Relaxed crystal structures

W2O5I2 (C2/m), relaxed in r2SCANh:
{"group": "C2/m", "cell": {"a": 5.445, "b": 5.417, "c": 12.718, "beta": 102.51}, "sites": [["W", "4i", 0.1308, 0, 0.1499], ["I", "4i", 0.1834, 0, 0.3649], ["O", "2a", 0, 0, 0], ["O", "8j", 0.3435, 0.249, 0.1513]]}

W2O5Br2 (C2/m), relaxed in r2SCANh:
{"group": "C2/m", "cell": {"a": 5.474, "b": 5.439, "c": 11.849, "beta": 103.74}, "sites": [["W", "4i", 0.1493, 0, 0.1607], ["Br", "4i", 0.1867, 0, 0.3708], ["O", "2a", 0, 0, 0], ["O", "8j", 0.3559, 0.2472, 0.1606]]}

W2O5I2 (Fmm2), relaxed in r2SCANh:
{"group": "Fmm2", "cell": {"a": 5.406, "b": 24.856, "c": 5.436}, "sites": [["W", "8c", 0, 0.0752, 0.055], ["I", "8c", 0, 0.1828, 0.0023], ["O", "4a", 0, 0, 0.0074], ["O", "16e", 0.2496, 0.0759, 0.2682]]}

W2O5I2 (C2/c), relaxed in r2SCANh:
{"group": "C2/c", "cell": {"a": 25.167, "b": 3.952, "c": 7.456, "beta": 98.53}, "sites": [["W", "8f", 0.0749, 0.0722, 0.0375], ["I", "8f", 0.1827, 0.0055, 0.0915], ["O", "4a", 0, 0, 0], ["O", "8f", 0.0755, 0.511, 0.0378], ["O", "8f", 0.0758, 0, 0.288]]}

W3O8I2 (C2/c), relaxed in r2SCANh:
{"group": "C2/c", "cell": {"a": 32.693, "b": 3.959, "c": 7.454, "beta": 96.65}, "sites": [["W", "4e", 0, 0.9286, 0.25], ["W", "8f", 0.1148, 0.0721, 0.3082], ["I", "8f", 0.1977, 0.0023, 0.3504], ["O", "4e", 0, 0.4909, 0.25], ["O", "4a", 0, 0, 0], ["O", "8f", 0.0577, -0.0024, 0.2793], ["O", "8f", 0.1155, 0.5097, 0.3086], ["O", "8f", 0.1157, 0, 0.5587]]}

W4O11I2 (C2/c), relaxed in r2SCANh:
{"group": "C2/c", "cell": {"a": 40.123, "b": 3.961, "c": 7.454, "beta": 95.36}, "sites": [["W", "8f", 0.0467, 0.0713, 0.0236], ["W", "8f", 0.14, 0.9274, 0.0702], ["I", "8f", 0.2077, 0.9978, 0.1044], ["O", "4a", 0, 0, 0], ["O", "8f", 0.0469, 0.5083, 0.0237], ["O", "8f", 0.0468, 0, 0.2736], ["O", "8f", 0.0937, 0.0012, 0.0471], ["O", "8f", 0.1408, 0.4901, 0.0706], ["O", "8f", 0.1409, 0, 0.3207]]}
